Relaxed crystal structures

Sr3YFeN4 (P-6c2), relaxed in r2SCAN:
{"group": "P-6c2", "cell": {"a": 7.07, "c": 9.284}, "sites": [["Sr", "6k", 0.0154, 0.3606, 0.25], ["Y", "2a", 0, 0, 0], ["Fe", "2c", "1/3", "2/3", 0], ["N", "2b", 0, 0, 0.25], ["N", "6j", 0.1935, 0.8065, 0]]}

Sr3YFeN4 (P21/m), relaxed in r2SCAN:
{"group": "P2_1/m", "cell": {"a": 8.033, "b": 5.131, "c": 7.803, "beta": 85.91}, "sites": [["Sr", "2e", 0.7926, 0.25, 0.2017], ["Sr", "2e", 0.9403, 0.25, 0.655], ["Sr", "2e", 0.5187, 0.25, 0.8405], ["Y", "2e", 0.3663, 0.25, 0.4431], ["Fe", "2e", 0.2182, 0.25, 0.1053], ["N", "2e", 0.4313, 0.25, 0.1597], ["N", "2e", 0.0971, 0.25, 0.3157], ["N", "2e", 0.2012, 0.25, 0.8774], ["N", "2e", 0.643, 0.25, 0.5132]]}

Sr3YFeN4 (P21/m), relaxed in r2SCAN:
{"group": "P2_1/m", "cell": {"a": 7.723, "b": 5.159, "c": 32.83, "beta": 84.08}, "sites": [["Sr", "2e", 0.1042, 0.25, 0.2601], ["Sr", "2e", 0.4428, 0.25, 0.3416], ["Sr", "2e", 0.5815, 0.25, 0.2211], ["Sr", "2e", 0.6959, 0.25, 0.0569], ["Sr", "2e", 0.0423, 0.25, 0.1301], ["Sr", "2e", 0.1732, 0.25, 0.0167], ["Sr", "2e", 0.285, 0.25, 0.8529], ["Sr", "2e", 0.6307, 0.25, 0.9268], ["Sr", "2e", 0.7606, 0.25, 0.8138], ["Sr", "2e", 0.8827, 0.25, 0.6553], ["Sr", "2e", 0.2255, 0.25, 0.7238], ["Sr", "2e", 0.3054, 0.25, 0.6096], ["Y", "2e", 1.0023, 0.25, 0.4185], ["Y", "2e", 0.5604, 0.25, 0.4613], ["Y", "2e", 0.1506, 0.25, 0.514], ["Y", "2e", 0.7329, 0.25, 0.5518], ["Fe", "2e", 0.8481, 0.25, 0.34], ["Fe", "2e", 0.4402, 0.25, 0.1359], ["Fe", "2e", 0.0293, 0.25, 0.9321], ["Fe", "2e", 0.6186, 0.25, 0.7287], ["N", "2e", 0.0759, 0.25, 0.3452], ["N", "2e", 0.7187, 0.25, 0.3899], ["N", "2e", 0.7765, 0.25, 0.291], ["N", "2e", 0.6623, 0.25, 0.1402], ["N", "2e", 0.2919, 0.25, 0.1794], ["N", "2e", 0.3646, 0.25, 0.0878], ["N", "2e", 0.251, 0.25, 0.9364], ["N", "2e", 0.8824, 0.25, 0.9758], ["N", "2e", 0.954, 0.25, 0.8842], ["N", "2e", 0.8393, 0.25, 0.7352], ["N", "2e", 0.4685, 0.25, 0.7719], ["N", "2e", 0.5486, 0.25, 0.6794], ["N", "2e", 0.2765, 0.25, 0.4436], ["N", "2e", 0.8523, 0.25, 0.4873], ["N", "2e", 0.4409, 0.25, 0.535], ["N", "2e", -0.0017, 0.25, 0.5787]]}

Sr3YFeN4 (P-1), relaxed in r2SCAN:
{"group": "P-1", "cell": {"a": 5.98, "b": 6.278, "c": 9.667, "alpha": 90.64, "beta": 66.51, "gamma": 71.24}, "sites": [["Sr", "2i", 0.7357, 0.1739, -0.0438], ["Sr", "2i", 0.572, 0.2207, 0.362], ["Sr", "2i", 0.0761, 0.7329, 0.4329], ["Y", "2i", 0.2907, 0.3709, 0.8299], ["Fe", "2i", 0.1564, 0.3092, 0.2201], ["N", "2i", 0.0611, 0.2584, 0.0544], ["N", "2i", 0.2935, 0.0219, 0.292], ["N", "2i", 0.8045, 0.5379, 0.3759], ["N", "2i", 0.4088, 0.4653, 0.1927]]}

Sr3YGaN4 (P-1), no spin, relaxed in r2SCAN:
{"group": "P-1", "cell": {"a": 5.982, "b": 6.327, "c": 9.648, "alpha": 91.55, "beta": 67.37, "gamma": 71.59}, "sites": [["Sr", "2i", 0.741, 0.1671, -0.048], ["Sr", "2i", 0.5637, 0.2134, 0.3633], ["Sr", "2i", 0.086, 0.7287, 0.4329], ["Y", "2i", 0.2851, 0.3874, 0.8328], ["Ga", "2i", 0.1555, 0.3095, 0.2209], ["N", "2i", 0.0621, 0.2581, 0.0493], ["N", "2i", 0.2708, 0.0249, 0.2994], ["N", "2i", 0.7999, 0.547, 0.3765], ["N", "2i", 0.4139, 0.4578, 0.1912]]}

Sr3YGaN4 (P21/m), no spin, relaxed in r2SCAN:
{"group": "P2_1/m", "cell": {"a": 8.072, "b": 5.143, "c": 7.941, "beta": 85}, "sites": [["Sr", "2e", 0.8015, 0.25, 0.2037], ["Sr", "2e", 0.9404, 0.25, 0.639], ["Sr", "2e", 0.4959, 0.25, 0.8418], ["Y", "2e", 0.3754, 0.25, 0.432], ["Ga", "2e", 0.2134, 0.25, 0.1119], ["N", "2e", 0.4483, 0.25, 0.1586], ["N", "2e", 0.0891, 0.25, 0.3276], ["N", "2e", 0.1768, 0.25, 0.8828], ["N", "2e", 0.6413, 0.25, 0.5218]]}

Sr3YFeN4 (P-1), relaxed in r2SCAN:
{"group": "P-1", "cell": {"a": 7.304, "b": 7.161, "c": 12.048, "alpha": 81.77, "beta": 81.27, "gamma": 89.9}, "sites": [["Sr", "2i", 0.649, 0.6551, 0.3871], ["Sr", "2i", 0.6491, 0.1523, 0.3864], ["Sr", "2i", 0.4357, 0.9512, 0.1901], ["Sr", "2i", 0.9674, 0.4593, 0.193], ["Sr", "2i", 0.1618, 0.8419, -0.0088], ["Sr", "2i", 0.3411, 0.3438, 0.9948], ["Y", "2i", 0.1493, 0.1441, 0.3992], ["Y", "2i", 0.1498, 0.6486, 0.4076], ["Fe", "2i", 0.9504, 0.9388, 0.2376], ["Fe", "2i", 0.4301, 0.4429, 0.2305], ["N", "2i", 0.9215, 0.9002, 0.3919], ["N", "2i", 0.3785, 0.4015, 0.3817], ["N", "2i", 0.3673, 0.9025, 0.3967], ["N", "2i", 0.9232, 0.3988, 0.4028], ["N", "2i", 0.1044, 0.1103, 0.1586], ["N", "2i", 0.3197, 0.6086, 0.1448], ["N", "2i", 0.8212, 0.824, 0.1563], ["N", "2i", 0.6034, 0.3254, 0.1544]]}

Sr3YGaN4 (P-1), no spin, relaxed in r2SCAN:
{"group": "P-1", "cell": {"a": 7.292, "b": 7.163, "c": 12.097, "alpha": 81.78, "beta": 81.3, "gamma": 90.02}, "sites": [["Sr", "2i", 0.6525, 0.6589, 0.3882], ["Sr", "2i", 0.6442, 0.1568, 0.3875], ["Sr", "2i", 0.4383, 0.9576, 0.191], ["Sr", "2i", 0.9636, 0.459, 0.1949], ["Sr", "2i", 0.1575, 0.8462, -0.0101], ["Sr", "2i", 0.3465, 0.3487, 0.991], ["Y", "2i", 0.1474, 0.1439, 0.4057], ["Y", "2i", 0.1541, 0.6452, 0.4089], ["Ga", "2i", 0.956, 0.943, 0.2321], ["Ga", "2i", 0.4282, 0.4436, 0.228], ["N", "2i", 0.9207, 0.8985, 0.3955], ["N", "2i", 0.3749, 0.3979, 0.3887], ["N", "2i", 0.3698, 0.9031, 0.3929], ["N", "2i", 0.9219, 0.3999, 0.4011], ["N", "2i", 0.1235, 0.1364, 0.1532], ["N", "2i", 0.3027, 0.6336, 0.144], ["N", "2i", 0.805, 0.8141, 0.1515], ["N", "2i", 0.6247, 0.3177, 0.1491]]}

Sr3YFeN4 (P21/c), relaxed in r2SCAN:
{"group": "P2_1/c", "cell": {"a": 23.711, "b": 7.269, "c": 7.155, "beta": 90.21}, "sites": [["Sr", "4e", 0.0133, 0.2504, -0.0029], ["Sr", "4e", 0.1014, -0.0394, 0.2468], ["Sr", "4e", 0.2045, 0.8413, 0.9082], ["Sr", "4e", 0.1946, 0.1635, 0.5922], ["Sr", "4e", 0.2954, 0.0183, 0.2545], ["Sr", "4e", 0.3921, 0.7494, 0.0002], ["Y", "4e", 0.4015, 0.248, -0.0026], ["Y", "4e", 0.4973, 0.0033, 0.2501], ["Fe", "4e", 0.0843, -0.012, 0.7508], ["Fe", "4e", 0.3161, 0.0123, 0.7488], ["N", "4e", 0.0096, -0.0099, 0.7515], ["N", "4e", 0.1205, 0.1366, 0.899], ["N", "4e", 0.1279, 0.8594, 0.6042], ["N", "4e", 0.2738, 0.1433, 0.8964], ["N", "4e", 0.2783, 0.8578, 0.6117], ["N", "4e", 0.3918, 0.0229, 0.7468], ["N", "4e", 0.4017, 0.0262, 0.2491], ["N", "4e", 0.4974, 0.2492, -0.0016]]}

Sr3YFeN4 (P21/m), relaxed in r2SCAN:
{"group": "P2_1/m", "cell": {"a": 7.281, "b": 5.046, "c": 9.342, "beta": 101.33}, "sites": [["Sr", "2e", 0.0043, 0.25, 0.1528], ["Sr", "2e", 0.3423, 0.25, 0.9298], ["Sr", "2e", 0.5574, 0.25, 0.3874], ["Y", "2e", 0.0915, 0.25, 0.605], ["Fe", "2e", 0.7056, 0.25, 0.8031], ["N", "2e", 0.4684, 0.25, 0.6807], ["N", "2e", 0.6861, 0.25, 0.9881], ["N", "2e", 0.8945, 0.25, 0.3964], ["N", "2e", 0.9562, 0.25, 0.8029]]}

Sr3YFeN4 (P21), relaxed in r2SCAN:
{"group": "P2_1", "cell": {"a": 7.704, "b": 5.181, "c": 32.776, "beta": 84.13}, "sites": [["Sr", "2a", 0.1055, 0.25, 0.26], ["Sr", "2a", 0.443, 0.2503, 0.3415], ["Sr", "2a", 0.5824, 0.2505, 0.2212], ["Sr", "2a", 0.6964, 0.2504, 0.0568], ["Sr", "2a", 0.042, 0.2504, 0.13], ["Sr", "2a", 0.1735, 0.2504, 0.0168], ["Sr", "2a", 0.285, 0.2505, 0.8528], ["Sr", "2a", 0.6298, 0.2504, 0.9268], ["Sr", "2a", 0.7602, 0.2503, 0.8139], ["Sr", "2a", 0.8821, 0.2474, 0.6553], ["Sr", "2a", 0.2237, 0.2505, 0.7239], ["Sr", "2a", 0.3052, 0.2488, 0.6097], ["Y", "2a", 0.0027, 0.2343, 0.4185], ["Y", "2a", 0.5608, 0.237, 0.4611], ["Y", "2a", 0.1507, 0.2387, 0.514], ["Y", "2a", 0.7328, 0.2351, 0.5517], ["Fe", "2a", 0.8488, 0.2503, 0.3398], ["Fe", "2a", 0.4407, 0.2504, 0.1358], ["Fe", "2a", 0.0292, 0.2504, 0.9322], ["Fe", "2a", 0.6177, 0.2505, 0.7287], ["N", "2a", 0.0772, 0.2492, 0.345], ["N", "2a", 0.7187, 0.2505, 0.3897], ["N", "2a", 0.7773, 0.2506, 0.2907], ["N", "2a", 0.6634, 0.2505, 0.1402], ["N", "2a", 0.292, 0.2504, 0.1794], ["N", "2a", 0.3648, 0.2504, 0.0877], ["N", "2a", 0.2515, 0.2504, 0.9364], ["N", "2a", 0.882, 0.2504, 0.9758], ["N", "2a", 0.9537, 0.2504, 0.8842], ["N", "2a", 0.8392, 0.2503, 0.7352], ["N", "2a", 0.4673, 0.2505, 0.772], ["N", "2a", 0.5475, 0.2504, 0.6793], ["N", "2a", 0.2765, 0.2692, 0.4437], ["N", "2a", 0.8525, 0.2589, 0.4871], ["N", "2a", 0.4409, 0.2679, 0.5352], ["N", "2a", 0.998, 0.2703, 0.5787]]}

Sr3FeN3 (P21/c), relaxed in r2SCAN:
{"group": "P2_1/c", "cell": {"a": 10.018, "b": 7.484, "c": 7.258, "beta": 111.44}, "sites": [["Sr", "4e", 0.0358, 0.2514, 0.0148], ["Sr", "4e", 0.2549, 0.9489, 0.3684], ["Sr", "4e", 0.4808, 0.1629, 0.8342], ["Fe", "4e", 0.2078, 0.9857, 0.8566], ["N", "4e", 0.0183, 0.9911, 0.7618], ["N", "4e", 0.3, 0.1263, 0.0531], ["N", "4e", 0.3172, 0.8633, 0.7615]]}

Sr3YFeN4 (P21), relaxed in r2SCAN:
{"group": "P2_1", "cell": {"a": 7.603, "b": 5.217, "c": 16.53, "beta": 93.39}, "sites": [["Sr", "2a", 0.0708, 0.0003, 0.2465], ["Sr", "2a", 0.1796, -0.0002, 0.4661], ["Sr", "2a", 0.2508, 0.0012, 0.7946], ["Sr", "2a", 0.2908, 0.4999, 0.6148], ["Sr", "2a", 0.3007, 0.5017, 0.1419], ["Sr", "2a", 0.3889, 0.4998, 0.3577], ["Y", "2a", 0.1508, 0.0174, 0.017], ["Y", "2a", 0.3984, 0.5141, 0.9396], ["Fe", "2a", 0.0162, 0.9998, 0.6338], ["Fe", "2a", 0.4697, 0.9994, 0.2289], ["N", "2a", 0.0718, 0.4999, 0.2721], ["N", "2a", 0.1222, 0.4998, 0.4527], ["N", "2a", 0.146, 0.4685, 0.0084], ["N", "2a", 0.2408, 0.9998, 0.6252], ["N", "2a", 0.3098, 0.9991, 0.1429], ["N", "2a", 0.3006, 0.5001, 0.786], ["N", "2a", 0.3816, 0.9997, 0.3266], ["N", "2a", 0.3989, 0.9761, 0.944]]}
